Relaxed surfaces of GdFeNi4 (P-6m2)

Miller indices refer to the conventional cell with roughly a = 4.9 Å, c = 4.0 Å. A slab's termination, or an adsorbate's site, needn't be the most stable one. Unless it was free, the lattice is the bulk crystal's, which may come from another functional.

A (10-11) slab (3 Fe, 3 Gd and 12 Ni atoms, net moment 8 μB), relaxed in RPBE with the first 9 atoms held:
18
Lattice="5.03 0 0 2.515 5.8952 0 0 0 23.2086" pbc="T T F"
Fe 5.03 4.97 6.531
Ni 2.515 1.48 7.085
Ni 2.515 3.862 7.25
Gd 5.03 2.706 8.401
Ni 3.767 5.608 8.417
Ni 6.293 5.608 8.417
Fe 2.515 1.604 9.375
Ni 2.515 4.018 9.861
Ni 5.03 0.531 10.353
Ni 1.258 2.396 11.331
Ni 3.772 2.396 11.331
Gd 5.03 5.331 11.297
Fe 2.515 4.254 12.301
Ni 5.03 0.87 12.821
Ni 5.03 3.293 13.261
Gd 2.515 1.958 14.065
Ni 3.785 5.152 14.107
Ni 6.275 5.152 14.107

A (10-11) slab (3 Fe, 3 Gd and 12 Ni atoms, net moment 8 μB), relaxed in RPBE with the first 10 atoms held:
18
Lattice="5.03 0 0 2.515 5.8952 0 0 0 23.2086" pbc="T T F"
Gd 2.515 1.971 6.634
Ni 3.784 5.153 6.595
Ni 6.276 5.153 6.595
Ni 5.03 3.293 7.438
Ni 5.03 0.873 7.884
Fe 2.515 4.256 8.407
Ni 1.253 2.404 9.375
Ni 3.777 2.404 9.375
Gd 5.03 5.353 9.377
Ni 5.03 0.531 10.355
Ni 2.515 3.992 10.92
Fe 2.515 1.583 11.271
Gd 5.03 2.719 12.322
Ni 3.767 5.621 12.296
Ni 6.293 5.621 12.296
Ni 2.515 3.919 13.526
Ni 2.515 1.534 13.575
Fe 5.03 5.027 14.19

A (10-11) slab with O added as an adsorbate (6 Fe, 6 Gd, 24 Ni and 1 O atoms, net moment 15.9 μB), relaxed in RPBE with the first 18 atoms held:
37
Lattice="2.515 5.8952 0 -7.5449 5.8952 0 0 0 23.2086" pbc="T T F"
Fe -5.03 4.97 6.531
Fe 0 4.97 6.531
Ni -5.03 7.375 7.085
Ni 0 7.375 7.085
Ni -2.515 3.862 7.25
Ni -5.03 9.757 7.25
Gd 0 2.706 8.401
Ni -6.293 5.608 8.417
Ni -3.767 5.608 8.417
Ni -1.263 5.608 8.417
Ni 1.263 5.608 8.417
Gd -2.515 8.601 8.401
Fe -5.03 7.499 9.375
Fe 0 7.499 9.375
Ni -2.515 4.018 9.861
Ni -5.03 9.914 9.861
Ni 0 0.531 10.353
Ni -2.515 6.426 10.353
Ni -1.258 2.392 11.343
Gd -5.036 5.309 11.305
Gd 0.007 5.373 11.302
Ni -6.284 8.282 11.328
Ni -3.778 8.29 11.328
Ni -1.256 8.296 11.346
Fe -2.466 4.271 12.299
Fe -5.079 10.159 12.334
Ni 0.032 0.859 12.809
Ni -2.549 6.733 12.799
Ni 0.023 3.348 13.202
Ni -2.547 9.141 13.269
Ni -6.261 5.126 14.095
Ni -3.803 5.108 14.081
Gd -5.025 7.845 14.063
Gd -2.528 2.056 14.223
Ni -1.293 5.141 14.244
Ni 1.298 5.148 14.258
O -0.003 6.077 15.251

A (10-11) slab with O added as an adsorbate (6 Fe, 6 Gd, 24 Ni and 1 O atoms, net moment 15.7 μB), relaxed in RPBE with the first 20 atoms held:
37
Lattice="2.515 5.8952 0 -7.5449 5.8952 0 0 0 23.2086" pbc="T T F"
Gd -2.515 1.971 6.634
Ni -6.276 5.153 6.595
Ni -3.784 5.153 6.595
Ni -1.246 5.153 6.595
Ni 1.246 5.153 6.595
Gd -5.03 7.866 6.634
Ni 0 3.293 7.438
Ni -2.515 9.189 7.438
Ni 0 0.873 7.884
Ni -2.515 6.768 7.884
Fe -2.515 4.256 8.407
Fe -5.03 10.151 8.407
Ni -1.253 2.404 9.375
Gd -5.03 5.353 9.377
Gd 0 5.353 9.377
Ni -6.292 8.299 9.375
Ni -3.768 8.299 9.375
Ni -1.262 8.299 9.375
Ni 0 0.531 10.355
Ni -2.515 6.426 10.355
Ni -2.508 4.014 10.902
Ni -5.015 9.89 10.923
Fe -4.956 7.451 11.288
Fe 0.022 7.522 11.282
Ni 1.231 5.633 12.236
Gd 0.067 2.667 12.305
Ni -6.305 5.717 12.305
Ni -1.257 5.662 12.276
Ni -3.764 5.559 12.374
Gd -2.485 8.592 12.409
Ni -2.308 3.819 13.42
Ni 0.054 7.351 13.606
Ni -5.224 9.894 13.566
Ni -4.857 7.396 13.677
Fe -5.267 4.919 14.22
Fe 0.012 4.96 14.154
O -3.681 9.067 14.318

A (10-11) slab with O added as an adsorbate (6 Fe, 6 Gd, 24 Ni and 1 O atoms, net moment 15.5 μB), relaxed in RPBE with the first 20 atoms held:
37
Lattice="2.515 5.8952 0 -7.5449 5.8952 0 0 0 23.2086" pbc="T T F"
Gd -2.515 1.971 6.634
Ni -6.276 5.153 6.595
Ni -3.784 5.153 6.595
Ni -1.246 5.153 6.595
Ni 1.246 5.153 6.595
Gd -5.03 7.866 6.634
Ni 0 3.293 7.438
Ni -2.515 9.189 7.438
Ni 0 0.873 7.884
Ni -2.515 6.768 7.884
Fe -2.515 4.256 8.407
Fe -5.03 10.151 8.407
Ni -1.253 2.404 9.375
Gd -5.03 5.353 9.377
Gd 0 5.353 9.377
Ni -6.292 8.299 9.375
Ni -3.768 8.299 9.375
Ni -1.262 8.299 9.375
Ni 0 0.531 10.355
Ni -2.515 6.426 10.355
Ni -2.545 4 10.926
Ni -5.018 9.9 10.907
Fe -5.047 7.504 11.258
Fe -0.063 7.463 11.304
Ni -6.263 5.655 12.238
Ni -3.769 5.719 12.331
Ni 1.271 5.651 12.261
Gd -2.563 8.581 12.337
Gd -0.044 2.687 12.369
Ni -1.271 5.544 12.373
Ni -2.725 3.825 13.451
Ni -0.046 7.313 13.617
Ni -5.201 7.461 13.637
Ni -4.83 9.922 13.576
Fe 0.213 4.871 14.209
Fe -5.066 5.029 14.171
O 1.17 3.144 14.29

A (10-11) slab (6 Fe, 6 Gd and 24 Ni atoms, net moment 15.8 μB), relaxed in RPBE with the first 20 atoms held:
36
Lattice="2.515 5.8952 0 -7.5449 5.8952 0 0 0 23.2086" pbc="T T F"
Gd -2.515 1.971 6.634
Ni -6.276 5.153 6.595
Ni -3.784 5.153 6.595
Ni -1.246 5.153 6.595
Ni 1.246 5.153 6.595
Gd -5.03 7.866 6.634
Ni 0 3.293 7.438
Ni -2.515 9.189 7.438
Ni 0 0.873 7.884
Ni -2.515 6.768 7.884
Fe -2.515 4.256 8.407
Fe -5.03 10.151 8.407
Ni -1.253 2.404 9.375
Gd -5.03 5.353 9.377
Gd 0 5.353 9.377
Ni -6.292 8.299 9.375
Ni -3.768 8.299 9.375
Ni -1.262 8.299 9.375
Ni 0 0.531 10.355
Ni -2.515 6.426 10.355
Ni -2.506 3.993 10.92
Ni -5.02 9.886 10.917
Fe -4.994 7.475 11.271
Fe 0.03 7.481 11.277
Gd 0.031 2.714 12.315
Ni -6.28 5.638 12.269
Ni -3.753 5.597 12.329
Ni -1.25 5.643 12.277
Ni 1.275 5.596 12.313
Gd -2.487 8.614 12.327
Ni -2.415 3.901 13.512
Ni -4.951 9.81 13.517
Ni -5.017 7.425 13.577
Ni 0.025 7.414 13.584
Fe -5.112 5.035 14.196
Fe -0.047 5.014 14.187
